Relaxed structures: F-43m BAs(111)B on P63/mmc K3P(10-10)

12 cells of BAs(111)B on 2 of K3P(10-10), with [11-2] along [1-210]; the film is strained by −1.7% and −3.6% in the plane and +0.7% along its normal. The learned potential PET-MAD placed the film on the substrate, for up to three pairs of terminations. DFT then relaxed up to 6 Å on each side of the interface, with the rest of the substrate held and the rest of the film rigid, and the same atoms of each slab alone.

The interface (96 As, 96 B, 60 K and 20 P atoms), relaxed in r2SCAN+rVV10:
272
Lattice="-11.2835 0 0 -5.6418 -9.967 0 0 0 60.48" pbc="T T F"
K -8.458 -2.489 6.604
K -2.816 -2.489 6.604
K -11.285 -9.231 8.132
K -5.644 -9.231 8.132
K -11.288 -5.723 8.123
K -5.646 -5.723 8.123
P -11.294 -2.496 8.374
P -5.652 -2.496 8.374
P -14.11 -7.479 9.752
P -8.468 -7.479 9.752
K -8.47 -4.197 9.923
K -2.828 -4.197 9.923
K -8.466 -0.791 9.93
K -2.824 -0.791 9.93
K -11.287 -7.477 11.423
K -5.645 -7.477 11.423
K -11.284 -2.501 11.588
K -5.642 -2.501 11.588
K -14.104 -9.159 13.158
K -8.463 -9.159 13.158
K -14.104 -5.792 13.158
K -8.463 -5.792 13.158
P -8.463 -2.492 13.158
P -2.821 -2.492 13.158
P -11.283 -7.475 14.786
P -5.642 -7.475 14.786
K -11.283 -4.175 14.786
K -5.642 -4.175 14.786
K -11.284 -0.808 14.786
K -5.642 -0.808 14.786
K -14.104 -7.475 16.415
K -8.463 -7.475 16.415
K -8.463 -2.492 16.415
K -2.821 -2.492 16.415
K -11.284 -9.159 18.044
K -5.642 -9.159 18.044
K -11.284 -5.792 18.044
K -5.642 -5.792 18.044
P -11.283 -2.492 18.044
P -5.642 -2.492 18.044
P -14.104 -7.475 19.672
P -8.463 -7.475 19.672
K -8.463 -4.175 19.672
K -2.821 -4.175 19.672
K -8.463 -0.808 19.672
K -2.821 -0.808 19.672
K -11.283 -7.475 21.301
K -5.642 -7.475 21.301
K -11.283 -2.492 21.301
K -5.642 -2.492 21.301
K -14.104 -9.159 22.929
K -8.463 -9.159 22.929
K -14.104 -5.792 22.929
K -8.463 -5.792 22.929
P -8.463 -2.492 22.929
P -2.821 -2.492 22.929
P -11.283 -7.475 24.558
P -5.642 -7.475 24.558
K -11.283 -4.175 24.558
K -5.642 -4.175 24.558
K -11.284 -0.808 24.558
K -5.642 -0.808 24.558
K -2.764 -2.749 26.046
K -8.52 -2.514 25.979
K -8.322 -7.384 26.34
K -14.27 -7.393 26.355
P -5.693 -2.244 27.391
P -11.227 -2.454 27.63
K -11.261 -8.93 27.745
K -5.697 -8.983 28.56
K -11.574 -5.528 28.728
K -8.033 -4.412 28.813
K -2.836 -1.125 28.838
K -8.466 -0.938 28.861
K -4.291 -4.519 29.116
P -14.099 -7.669 29.617
P -8.62 -7.712 29.609
K -11.287 -2.733 31.186
K -11.281 -9.399 31.397
As -5.73 -9.472 31.843
K -5.653 -6.178 31.777
As -8.469 -7.809 31.902
As -14.066 -7.706 31.917
As -11.382 -6.055 31.869
As -2.749 -4.461 31.887
As -8.454 -4.336 31.933
As -5.74 -2.801 31.868
As -2.787 -1.072 31.922
As -8.422 -1.225 31.95
B -7.538 -9.433 32.834
B -13.186 -6.069 32.846
B -7.523 -2.79 32.918
B -13.996 -9.458 33.039
B -15.603 -8.55 33.028
B -9.988 -6.988 33.04
B -8.394 -6.066 33.041
B -9.962 -0.41 33.05
B -9.98 -5.147 33.062
B -4.285 -3.683 33.058
B -2.703 -2.776 33.079
B -4.308 -1.873 33.056
As -7.552 -9.408 34.896
As -13.195 -6.104 34.902
As -7.537 -2.779 34.939
As -13.225 -9.424 34.967
As -4.701 -7.811 34.954
As -10.349 -7.714 34.958
As -7.589 -6.096 34.965
As -10.345 -4.478 34.976
As -4.695 -4.394 34.967
As -1.94 -2.775 34.981
As -4.703 -1.163 34.964
As -10.342 -1.075 34.968
B -9.435 -9.42 35.625
B -12.262 -7.752 35.633
B -6.618 -7.765 35.631
B -3.792 -6.103 35.63
B -12.26 -4.447 35.637
B -6.61 -4.434 35.645
B -9.43 -2.777 35.641
B -6.612 -1.121 35.646
B -0.975 -1.101 35.631
B -15.072 -9.423 35.783
B -9.434 -6.1 35.785
B -3.787 -2.775 35.791
As -15.079 -9.42 37.744
As -9.437 -9.42 37.744
As -12.258 -7.759 37.744
As -6.617 -7.759 37.744
As -9.437 -6.098 37.744
As -3.796 -6.098 37.744
As -12.258 -4.436 37.744
As -6.616 -4.436 37.744
As -9.437 -2.775 37.744
As -3.796 -2.775 37.744
As -6.616 -1.114 37.744
As -0.975 -1.114 37.744
B -11.326 -9.42 38.458
B -5.685 -9.42 38.458
B -14.147 -7.759 38.458
B -8.505 -7.759 38.458
B -11.326 -6.097 38.458
B -5.685 -6.097 38.458
B -8.505 -4.436 38.458
B -2.864 -4.436 38.458
B -11.326 -2.775 38.458
B -5.685 -2.775 38.458
B -8.505 -1.114 38.458
B -2.864 -1.114 38.458
As -11.318 -9.42 40.523
As -5.676 -9.42 40.523
As -14.139 -7.759 40.523
As -8.497 -7.759 40.523
As -11.318 -6.098 40.523
As -5.676 -6.098 40.523
As -8.497 -4.436 40.523
As -2.855 -4.436 40.523
As -11.318 -2.775 40.523
As -5.676 -2.775 40.523
As -8.497 -1.114 40.523
As -2.855 -1.114 40.523
B -13.207 -9.42 41.236
B -7.565 -9.42 41.236
B -10.386 -7.759 41.236
B -4.744 -7.759 41.236
B -13.207 -6.097 41.236
B -7.565 -6.097 41.236
B -10.386 -4.436 41.236
B -4.744 -4.436 41.236
B -7.565 -2.775 41.236
B -1.923 -2.775 41.236
B -10.386 -1.114 41.236
B -4.744 -1.114 41.236
As -13.199 -9.42 43.301
As -7.557 -9.42 43.301
As -10.378 -7.759 43.301
As -4.736 -7.759 43.301
As -13.199 -6.098 43.301
As -7.557 -6.098 43.301
As -10.378 -4.436 43.301
As -4.736 -4.436 43.301
As -7.557 -2.775 43.301
As -1.915 -2.775 43.301
As -10.378 -1.114 43.301
As -4.736 -1.114 43.301
B -15.088 -9.42 44.015
B -9.446 -9.42 44.015
B -12.267 -7.759 44.015
B -6.625 -7.759 44.015
B -9.446 -6.097 44.015
B -3.804 -6.097 44.015
B -12.267 -4.436 44.015
B -6.625 -4.436 44.015
B -9.446 -2.775 44.015
B -3.804 -2.775 44.015
B -6.625 -1.114 44.015
B -0.983 -1.114 44.015
As -15.079 -9.42 46.08
As -9.437 -9.42 46.08
As -12.258 -7.759 46.08
As -6.617 -7.759 46.08
As -9.437 -6.098 46.08
As -3.796 -6.098 46.08
As -12.258 -4.436 46.08
As -6.616 -4.436 46.08
As -9.437 -2.775 46.08
As -3.796 -2.775 46.08
As -6.616 -1.114 46.08
As -0.975 -1.114 46.08
B -11.326 -9.42 46.794
B -5.685 -9.42 46.794
B -14.147 -7.759 46.794
B -8.505 -7.759 46.794
B -11.326 -6.097 46.794
B -5.685 -6.097 46.794
B -8.505 -4.436 46.794
B -2.864 -4.436 46.794
B -11.326 -2.775 46.794
B -5.685 -2.775 46.794
B -8.505 -1.114 46.794
B -2.864 -1.114 46.794
As -11.297 -9.419 48.844
As -8.531 -7.791 48.844
As -14.172 -7.725 48.846
As -5.655 -6.097 48.844
As -2.889 -4.469 48.844
As -8.53 -4.403 48.846
As -11.297 -2.775 48.844
As -8.531 -1.147 48.844
As -2.888 -1.08 48.846
As -5.689 -9.419 48.895
As -11.33 -6.096 48.895
As -5.689 -2.774 48.895
B -13.226 -9.422 49.303
B -7.585 -6.099 49.303
B -1.943 -2.777 49.303
B -7.564 -9.42 49.633
B -4.769 -7.77 49.633
B -10.41 -7.748 49.632
B -13.206 -6.097 49.633
B -10.411 -4.448 49.633
B -4.769 -4.425 49.632
B -7.564 -2.775 49.633
B -10.41 -1.103 49.632
B -4.769 -1.125 49.633
As -13.232 -9.421 51.245
As -7.59 -6.098 51.245
As -1.948 -2.776 51.245
As -4.782 -7.781 51.846
As -10.426 -7.732 51.843
As -10.424 -4.459 51.846
As -4.784 -4.41 51.843
As -10.426 -1.087 51.843
As -4.782 -1.137 51.846
As -7.547 -9.418 51.85
As -13.188 -6.096 51.85
As -7.547 -2.773 51.85
B -9.473 -9.418 52.047
B -3.831 -6.095 52.047
B -9.473 -2.773 52.047
B -14.893 -9.42 52.376
B -12.411 -7.968 52.373
B -6.767 -7.549 52.376
B -9.252 -6.098 52.376
B -6.769 -4.646 52.373
B -12.409 -4.227 52.376
B -3.61 -2.775 52.376
B -1.128 -1.324 52.373
B -6.767 -0.905 52.376
As -13.236 -9.416 53.894
As -7.595 -6.093 53.894
As -1.953 -2.771 53.894

The strained slab of F-43m BAs(111)B alone (96 As and 96 B atoms), relaxed in r2SCAN+rVV10:
192
Lattice="-11.2835 0 0 -5.6418 -9.967 0 0 0 35.84" pbc="T T F"
As -5.713 -9.43 6.821
As -8.478 -7.793 6.835
As -14.116 -7.74 6.835
As -11.355 -6.11 6.824
As -2.837 -4.47 6.84
As -8.473 -4.417 6.841
As -5.713 -2.784 6.823
As -8.478 -1.147 6.834
As -2.832 -1.093 6.839
B -7.573 -9.412 7.862
B -13.216 -6.093 7.862
B -7.574 -2.765 7.862
B -14.051 -9.429 8.128
B -15.579 -8.548 8.14
B -9.938 -6.991 8.137
B -8.409 -6.109 8.13
B -9.938 -5.228 8.144
B -4.298 -3.665 8.138
B -2.768 -2.784 8.13
B -4.297 -1.902 8.142
B -9.938 -0.344 8.135
As -7.556 -9.422 9.925
As -13.198 -6.099 9.925
As -7.556 -2.777 9.925
As -13.231 -9.422 10.017
As -4.705 -7.808 10.018
As -10.348 -7.717 10.019
As -7.588 -6.101 10.018
As -10.347 -4.484 10.02
As -4.706 -4.396 10.019
As -1.947 -2.778 10.019
As -4.705 -1.163 10.02
As -10.348 -1.072 10.018
B -9.434 -9.425 10.679
B -12.267 -7.75 10.679
B -6.624 -7.777 10.68
B -3.792 -6.103 10.679
B -12.266 -4.454 10.68
B -6.625 -4.428 10.679
B -9.433 -2.779 10.679
B -6.625 -1.131 10.68
B -0.983 -1.105 10.679
B -15.075 -9.425 10.846
B -9.434 -6.103 10.845
B -3.792 -2.781 10.845
As -15.086 -9.422 12.792
As -9.444 -9.422 12.792
As -12.265 -7.761 12.792
As -6.623 -7.761 12.792
As -9.444 -6.099 12.792
As -3.803 -6.099 12.792
As -12.265 -4.438 12.792
As -6.623 -4.438 12.792
As -9.444 -2.777 12.792
As -3.803 -2.777 12.792
As -6.623 -1.116 12.792
As -0.982 -1.116 12.792
B -11.333 -9.422 13.506
B -5.691 -9.422 13.506
B -14.154 -7.761 13.506
B -8.512 -7.761 13.506
B -11.333 -6.099 13.506
B -5.691 -6.099 13.506
B -8.512 -4.438 13.506
B -2.871 -4.438 13.506
B -11.333 -2.777 13.506
B -5.691 -2.777 13.506
B -8.512 -1.116 13.506
B -2.871 -1.116 13.506
As -11.325 -9.422 15.571
As -5.683 -9.422 15.571
As -14.146 -7.761 15.571
As -8.504 -7.761 15.571
As -11.325 -6.099 15.571
As -5.683 -6.099 15.571
As -8.504 -4.438 15.571
As -2.862 -4.438 15.571
As -11.325 -2.777 15.571
As -5.683 -2.777 15.571
As -8.504 -1.116 15.571
As -2.862 -1.116 15.571
B -13.214 -9.422 16.285
B -7.572 -9.422 16.285
B -10.393 -7.761 16.285
B -4.751 -7.761 16.285
B -13.214 -6.099 16.285
B -7.572 -6.099 16.285
B -10.393 -4.438 16.285
B -4.751 -4.438 16.285
B -7.572 -2.777 16.285
B -1.93 -2.777 16.285
B -10.393 -1.116 16.285
B -4.751 -1.116 16.285
As -13.206 -9.422 18.35
As -7.564 -9.422 18.35
As -10.385 -7.761 18.35
As -4.743 -7.761 18.35
As -13.206 -6.099 18.35
As -7.564 -6.099 18.35
As -10.385 -4.438 18.35
As -4.743 -4.438 18.35
As -7.564 -2.777 18.35
As -1.922 -2.777 18.35
As -10.385 -1.116 18.35
As -4.743 -1.116 18.35
B -15.095 -9.422 19.063
B -9.453 -9.422 19.063
B -12.274 -7.761 19.063
B -6.632 -7.761 19.063
B -9.453 -6.099 19.063
B -3.811 -6.099 19.063
B -12.274 -4.438 19.063
B -6.632 -4.438 19.063
B -9.453 -2.777 19.063
B -3.811 -2.777 19.063
B -6.632 -1.116 19.063
B -0.99 -1.116 19.063
As -15.086 -9.422 21.128
As -9.444 -9.422 21.128
As -12.265 -7.761 21.128
As -6.623 -7.761 21.128
As -9.444 -6.099 21.128
As -3.803 -6.099 21.128
As -12.265 -4.438 21.128
As -6.623 -4.438 21.128
As -9.444 -2.777 21.128
As -3.803 -2.777 21.128
As -6.623 -1.116 21.128
As -0.982 -1.116 21.128
B -11.333 -9.422 21.842
B -5.691 -9.422 21.842
B -14.154 -7.761 21.842
B -8.512 -7.761 21.842
B -11.333 -6.099 21.842
B -5.691 -6.099 21.842
B -8.512 -4.438 21.842
B -2.871 -4.438 21.842
B -11.333 -2.777 21.842
B -5.691 -2.777 21.842
B -8.512 -1.116 21.842
B -2.871 -1.116 21.842
As -11.304 -9.421 23.892
As -5.696 -9.421 23.943
As -8.537 -7.793 23.893
As -14.179 -7.727 23.894
As -11.337 -6.098 23.943
As -5.662 -6.099 23.892
As -2.896 -4.471 23.893
As -8.537 -4.405 23.894
As -11.304 -2.776 23.892
As -5.696 -2.776 23.943
As -8.537 -1.148 23.893
As -2.895 -1.082 23.894
B -13.233 -9.423 24.351
B -7.591 -6.101 24.351
B -1.95 -2.779 24.351
B -7.571 -9.422 24.682
B -4.776 -7.772 24.681
B -10.417 -7.749 24.68
B -13.213 -6.099 24.682
B -10.418 -4.449 24.681
B -4.776 -4.427 24.68
B -7.571 -2.777 24.682
B -10.417 -1.105 24.68
B -4.776 -1.127 24.681
As -13.239 -9.422 26.293
As -7.597 -6.1 26.293
As -1.955 -2.778 26.293
As -7.554 -9.42 26.898
As -4.789 -7.783 26.894
As -10.433 -7.734 26.891
As -13.195 -6.097 26.898
As -10.43 -4.461 26.894
As -4.791 -4.411 26.891
As -7.553 -2.775 26.898
As -10.433 -1.089 26.891
As -4.789 -1.138 26.894
B -9.48 -9.419 27.095
B -3.838 -6.097 27.095
B -9.48 -2.775 27.095
B -14.9 -9.422 27.425
B -12.418 -7.97 27.422
B -6.774 -7.551 27.425
B -9.259 -6.099 27.425
B -6.776 -4.648 27.422
B -12.416 -4.229 27.425
B -3.617 -2.777 27.425
B -1.135 -1.325 27.422
B -6.774 -0.907 27.425
As -13.243 -9.418 28.942
As -7.602 -6.095 28.942
As -1.96 -2.773 28.942

The interface (96 As, 96 B, 60 K and 20 P atoms), relaxed in r2SCAN+rVV10:
272
Lattice="-11.2835 0 0 -5.6418 -9.967 0 0 0 60.48" pbc="T T F"
K -8.458 -2.489 7.226
K -2.816 -2.489 7.226
K -11.288 -5.723 8.745
K -5.646 -5.723 8.745
K -11.285 -9.231 8.753
K -5.644 -9.231 8.753
P -11.294 -2.496 8.996
P -5.652 -2.496 8.996
P -14.11 -7.479 10.374
P -8.468 -7.479 10.374
K -8.47 -4.197 10.545
K -2.828 -4.197 10.545
K -8.466 -0.791 10.552
K -2.824 -0.791 10.552
K -11.287 -7.477 12.045
K -5.645 -7.477 12.045
K -11.284 -2.501 12.209
K -5.642 -2.501 12.209
K -14.104 -9.159 13.779
K -8.463 -9.159 13.779
K -14.104 -5.792 13.779
K -8.463 -5.792 13.779
P -8.463 -2.492 13.779
P -2.821 -2.492 13.779
P -11.283 -7.475 15.408
P -5.642 -7.475 15.408
K -11.283 -4.175 15.408
K -5.642 -4.175 15.408
K -11.284 -0.808 15.408
K -5.642 -0.808 15.408
K -14.104 -7.475 17.036
K -8.463 -7.475 17.036
K -8.463 -2.492 17.036
K -2.821 -2.492 17.036
K -11.284 -9.159 18.665
K -5.642 -9.159 18.665
K -11.284 -5.792 18.665
K -5.642 -5.792 18.665
P -11.283 -2.492 18.665
P -5.642 -2.492 18.665
P -14.104 -7.475 20.294
P -8.463 -7.475 20.294
K -8.463 -4.175 20.294
K -2.821 -4.175 20.294
K -8.463 -0.808 20.294
K -2.821 -0.808 20.294
K -11.283 -7.475 21.922
K -5.642 -7.475 21.922
K -11.283 -2.492 21.922
K -5.642 -2.492 21.922
K -14.104 -9.159 23.551
K -8.463 -9.159 23.551
K -14.104 -5.792 23.551
K -8.463 -5.792 23.551
P -8.463 -2.492 23.551
P -2.821 -2.492 23.551
P -11.283 -7.475 25.18
P -5.642 -7.475 25.18
K -11.283 -4.175 25.18
K -5.642 -4.175 25.18
K -11.284 -0.808 25.18
K -5.642 -0.808 25.18
K -13.964 -7.388 26.812
K -8.736 -6.646 26.858
K -2.818 -2.458 26.9
K -8.485 -2.425 26.915
K -6.22 -9.187 27.934
K -5.151 -5.744 28.127
K -11.357 -8.846 28.24
P -5.671 -2.665 28.326
P -11.288 -2.285 28.358
P -8.773 -7.776 29.919
P -13.934 -7.317 30.019
K -8.971 -0.928 30.369
K -11.226 -5.022 30.507
K -3.221 -3.992 30.532
K -7.388 -4.529 30.649
K -1.839 -1.105 30.755
K -5.446 -0.761 30.826
K -5.614 -7.923 31.087
B -9.151 -7.884 31.608
B -13.846 -7.295 31.841
B -8.579 -2.969 32.833
As -12.333 -9.675 33.449
As -12.395 -3.021 33.377
As -6.665 -9.673 33.461
As -12.457 -6.401 33.498
As -6.683 -6.326 33.454
As -3.898 -4.7 33.516
As -3.865 -1.394 33.461
As -9.498 -7.994 33.577
As -15.039 -7.945 33.598
As -9.524 -4.675 33.568
As -6.681 -3.012 33.643
As -9.541 -1.346 33.65
B -11.448 -8.02 34.225
B -5.757 -7.997 34.21
B -11.471 -4.646 34.151
B -11.469 -1.41 34.247
B -14.156 -9.659 34.285
B -8.552 -9.711 34.251
B -8.52 -6.319 34.273
B -5.776 -4.728 34.293
B -2.954 -3.038 34.265
B -5.75 -1.312 34.267
B -14.248 -6.281 34.428
B -8.596 -3.015 34.528
As -8.585 -9.665 36.32
As -11.403 -8.002 36.314
As -5.743 -8.001 36.302
As -8.586 -6.343 36.345
As -11.426 -4.698 36.29
As -2.945 -3.021 36.321
As -11.421 -1.37 36.326
As -5.758 -1.358 36.337
As -14.227 -9.663 36.354
As -14.231 -6.323 36.42
As -5.769 -4.679 36.353
As -8.593 -3.022 36.492
B -16.124 -9.672 37.043
B -10.472 -9.659 37.046
B -7.642 -8.01 37.034
B -10.481 -6.341 37.039
B -13.291 -8 37.059
B -4.844 -6.345 37.071
B -13.296 -4.664 37.07
B -7.646 -4.7 37.079
B -10.514 -3.031 37.056
B -4.831 -3.019 37.056
B -2.023 -1.362 37.05
B -7.639 -1.34 37.074
As -16.121 -9.664 39.121
As -10.479 -9.664 39.121
As -13.3 -8.003 39.121
As -7.658 -8.003 39.121
As -10.479 -6.342 39.121
As -4.837 -6.342 39.121
As -13.3 -4.68 39.121
As -7.658 -4.68 39.121
As -10.479 -3.019 39.121
As -4.837 -3.019 39.121
As -7.658 -1.358 39.121
As -2.016 -1.358 39.121
B -12.368 -9.664 39.834
B -6.726 -9.664 39.834
B -15.189 -8.003 39.834
B -9.547 -8.003 39.834
B -12.368 -6.341 39.834
B -6.726 -6.341 39.834
B -9.547 -4.68 39.834
B -3.905 -4.68 39.834
B -12.368 -3.019 39.834
B -6.726 -3.019 39.834
B -9.547 -1.358 39.834
B -3.905 -1.358 39.834
As -12.36 -9.664 41.899
As -6.718 -9.664 41.899
As -15.18 -8.003 41.899
As -9.539 -8.003 41.899
As -12.36 -6.342 41.899
As -6.718 -6.342 41.899
As -9.539 -4.68 41.899
As -3.897 -4.68 41.899
As -12.36 -3.019 41.899
As -6.718 -3.019 41.899
As -9.539 -1.358 41.899
As -3.897 -1.358 41.899
B -14.248 -9.664 42.613
B -8.607 -9.664 42.613
B -11.428 -8.003 42.613
B -5.786 -8.003 42.613
B -14.248 -6.341 42.613
B -8.607 -6.341 42.613
B -11.428 -4.68 42.613
B -5.786 -4.68 42.613
B -8.607 -3.019 42.613
B -2.965 -3.019 42.613
B -11.428 -1.358 42.613
B -5.786 -1.358 42.613
As -14.24 -9.664 44.678
As -8.598 -9.664 44.678
As -11.419 -8.003 44.678
As -5.777 -8.003 44.678
As -14.24 -6.342 44.678
As -8.598 -6.342 44.678
As -11.419 -4.68 44.678
As -5.777 -4.68 44.678
As -8.598 -3.019 44.678
As -2.957 -3.019 44.678
As -11.419 -1.358 44.678
As -5.777 -1.358 44.678
B -16.129 -9.664 45.391
B -10.487 -9.664 45.391
B -13.308 -8.003 45.391
B -7.667 -8.003 45.391
B -10.487 -6.341 45.391
B -4.846 -6.341 45.391
B -13.308 -4.68 45.391
B -7.667 -4.68 45.391
B -10.487 -3.019 45.391
B -4.846 -3.019 45.391
B -7.667 -1.358 45.391
B -2.025 -1.358 45.391
As -16.121 -9.664 47.456
As -10.479 -9.664 47.456
As -13.3 -8.003 47.456
As -7.658 -8.003 47.456
As -10.479 -6.342 47.456
As -4.837 -6.342 47.456
As -13.3 -4.68 47.456
As -7.658 -4.68 47.456
As -10.479 -3.019 47.456
As -4.837 -3.019 47.456
As -7.658 -1.358 47.456
As -2.016 -1.358 47.456
B -12.368 -9.664 48.17
B -6.726 -9.664 48.17
B -15.189 -8.003 48.17
B -9.547 -8.003 48.17
B -12.368 -6.341 48.17
B -6.726 -6.341 48.17
B -9.547 -4.68 48.17
B -3.905 -4.68 48.17
B -12.368 -3.019 48.17
B -6.726 -3.019 48.17
B -9.547 -1.358 48.17
B -3.905 -1.358 48.17
As -12.366 -9.663 50.221
As -6.734 -9.663 50.244
As -15.195 -8 50.218
As -9.554 -8.004 50.218
As -12.376 -6.34 50.244
As -6.724 -6.341 50.221
As -9.554 -4.678 50.218
As -3.912 -4.682 50.218
As -12.366 -3.018 50.221
As -6.734 -3.018 50.244
As -9.554 -1.359 50.218
As -3.912 -1.356 50.218
B -14.261 -9.664 50.892
B -8.636 -9.664 50.946
B -11.438 -8.01 50.946
B -5.795 -7.995 50.946
B -14.278 -6.342 50.946
B -8.619 -6.342 50.892
B -11.437 -4.673 50.946
B -5.796 -4.687 50.946
B -8.636 -3.02 50.946
B -2.978 -3.019 50.892
B -11.438 -1.365 50.946
B -5.795 -1.351 50.946
As -14.268 -9.662 53.039
As -8.626 -6.34 53.039
As -2.985 -3.018 53.039
As -8.802 -9.663 53.076
As -11.36 -8.132 53.086
As -5.717 -7.873 53.086
As -14.444 -6.341 53.076
As -5.718 -4.81 53.086
As -11.358 -4.551 53.086
As -8.802 -3.018 53.076
As -11.36 -1.487 53.086
As -5.717 -1.228 53.086
B -16.227 -9.664 53.254
B -7.663 -8.061 53.264
B -13.304 -7.942 53.264
B -10.586 -6.342 53.254
B -13.305 -4.738 53.264
B -7.663 -4.62 53.264
B -4.944 -3.019 53.254
B -7.663 -1.416 53.264
B -2.021 -1.297 53.264

The strained slab of F-43m BAs(111)B alone (96 As and 96 B atoms), relaxed in r2SCAN+rVV10:
192
Lattice="-11.2835 0 0 -5.6418 -9.967 0 0 0 33.6" pbc="T T F"
B -8.596 -9.669 6.573
B -14.238 -6.347 6.573
B -8.595 -3.024 6.574
As -12.348 -9.669 7.036
As -6.707 -6.348 7.036
As -12.348 -3.026 7.035
As -6.712 -9.67 7.322
As -15.164 -7.991 7.329
As -9.521 -8.026 7.331
As -12.354 -6.347 7.322
As -9.521 -4.669 7.329
As -3.88 -4.704 7.332
As -6.711 -3.025 7.323
As -9.521 -1.381 7.332
As -3.879 -1.347 7.329
B -14.143 -9.669 7.971
B -11.464 -8.093 7.975
B -5.822 -7.924 7.975
B -8.501 -6.347 7.972
B -5.822 -4.772 7.975
B -11.463 -4.601 7.975
B -2.858 -3.025 7.971
B -11.464 -1.45 7.975
B -5.821 -1.278 7.974
B -8.587 -9.669 8.309
B -14.229 -6.347 8.309
B -8.586 -3.024 8.309
As -14.239 -9.67 10.075
As -11.422 -8.013 10.076
As -5.78 -8.005 10.075
As -8.597 -6.348 10.075
As -11.422 -4.683 10.075
As -5.78 -4.69 10.075
As -2.955 -3.025 10.075
As -11.421 -1.368 10.075
As -5.78 -1.361 10.075
As -8.597 -9.671 10.256
As -14.238 -6.348 10.256
As -8.596 -3.025 10.257
B -16.132 -9.67 10.799
B -10.514 -9.67 10.835
B -13.297 -8.032 10.836
B -7.655 -7.986 10.836
B -10.49 -6.347 10.799
B -4.873 -6.347 10.835
B -13.297 -4.663 10.836
B -7.655 -4.71 10.836
B -10.514 -3.026 10.835
B -4.848 -3.025 10.799
B -2.013 -1.388 10.836
B -7.655 -1.341 10.836
As -16.134 -9.67 12.893
As -10.493 -9.67 12.893
As -13.314 -8.009 12.893
As -7.672 -8.009 12.893
As -10.493 -6.348 12.893
As -4.851 -6.348 12.893
As -13.314 -4.687 12.893
As -7.672 -4.687 12.893
As -10.493 -3.026 12.893
As -4.851 -3.026 12.893
As -7.672 -1.364 12.893
As -2.03 -1.364 12.893
B -12.382 -9.67 13.606
B -6.74 -9.67 13.606
B -15.203 -8.009 13.606
B -9.561 -8.009 13.606
B -12.382 -6.348 13.606
B -6.74 -6.348 13.606
B -9.561 -4.686 13.606
B -3.919 -4.686 13.606
B -12.382 -3.025 13.606
B -6.74 -3.025 13.606
B -9.561 -1.364 13.606
B -3.919 -1.364 13.606
As -12.373 -9.67 15.671
As -6.732 -9.67 15.671
As -15.194 -8.009 15.671
As -9.553 -8.009 15.671
As -12.373 -6.348 15.671
As -6.732 -6.348 15.671
As -9.553 -4.687 15.671
As -3.911 -4.687 15.671
As -12.373 -3.026 15.671
As -6.732 -3.026 15.671
As -9.553 -1.364 15.671
As -3.911 -1.364 15.671
B -14.262 -9.67 16.385
B -8.62 -9.67 16.385
B -11.441 -8.009 16.385
B -5.8 -8.009 16.385
B -14.262 -6.348 16.385
B -8.62 -6.348 16.385
B -11.441 -4.686 16.385
B -5.8 -4.686 16.385
B -8.62 -3.025 16.385
B -2.979 -3.025 16.385
B -11.441 -1.364 16.385
B -5.8 -1.364 16.385
As -14.254 -9.67 18.45
As -8.612 -9.67 18.45
As -11.433 -8.009 18.45
As -5.791 -8.009 18.45
As -14.254 -6.348 18.45
As -8.612 -6.348 18.45
As -11.433 -4.687 18.45
As -5.791 -4.687 18.45
As -8.612 -3.026 18.45
As -2.97 -3.026 18.45
As -11.433 -1.364 18.45
As -5.791 -1.364 18.45
B -16.143 -9.67 19.164
B -10.501 -9.67 19.164
B -13.322 -8.009 19.164
B -7.68 -8.009 19.164
B -10.501 -6.348 19.164
B -4.859 -6.348 19.164
B -13.322 -4.686 19.164
B -7.68 -4.686 19.164
B -10.501 -3.025 19.164
B -4.859 -3.025 19.164
B -7.68 -1.364 19.164
B -2.038 -1.364 19.164
As -16.134 -9.67 21.229
As -10.493 -9.67 21.229
As -13.314 -8.009 21.229
As -7.672 -8.009 21.229
As -10.493 -6.348 21.229
As -4.851 -6.348 21.229
As -13.314 -4.687 21.229
As -7.672 -4.687 21.229
As -10.493 -3.026 21.229
As -4.851 -3.026 21.229
As -7.672 -1.364 21.229
As -2.03 -1.364 21.229
B -12.382 -9.67 21.942
B -6.74 -9.67 21.942
B -15.203 -8.009 21.942
B -9.561 -8.009 21.942
B -12.382 -6.348 21.942
B -6.74 -6.348 21.942
B -9.561 -4.686 21.942
B -3.919 -4.686 21.942
B -12.382 -3.025 21.942
B -6.74 -3.025 21.942
B -9.561 -1.364 21.942
B -3.919 -1.364 21.942
As -12.38 -9.669 23.993
As -6.747 -9.669 24.017
As -15.209 -8.007 23.99
As -9.568 -8.01 23.991
As -12.389 -6.346 24.017
As -6.738 -6.347 23.993
As -9.567 -4.684 23.99
As -3.926 -4.688 23.991
As -12.38 -3.025 23.993
As -6.747 -3.024 24.017
As -9.568 -1.365 23.991
As -3.926 -1.362 23.99
B -14.275 -9.67 24.664
B -8.65 -9.67 24.718
B -11.452 -8.016 24.718
B -5.809 -8.002 24.718
B -14.292 -6.348 24.718
B -8.633 -6.348 24.664
B -11.451 -4.679 24.718
B -5.81 -4.693 24.718
B -8.65 -3.026 24.718
B -2.991 -3.026 24.664
B -11.452 -1.371 24.718
B -5.809 -1.357 24.718
As -14.282 -9.669 26.811
As -8.816 -9.669 26.848
As -14.457 -6.347 26.848
As -8.64 -6.346 26.811
As -8.816 -3.025 26.848
As -2.998 -3.024 26.811
As -11.373 -8.138 26.858
As -5.731 -7.879 26.858
As -5.732 -4.816 26.858
As -11.372 -4.557 26.858
As -11.373 -1.493 26.858
As -5.731 -1.234 26.858
B -16.241 -9.67 27.026
B -7.676 -8.067 27.036
B -13.318 -7.948 27.036
B -10.599 -6.348 27.026
B -13.318 -4.744 27.036
B -7.676 -4.626 27.036
B -4.958 -3.026 27.026
B -7.676 -1.422 27.036
B -2.035 -1.304 27.036
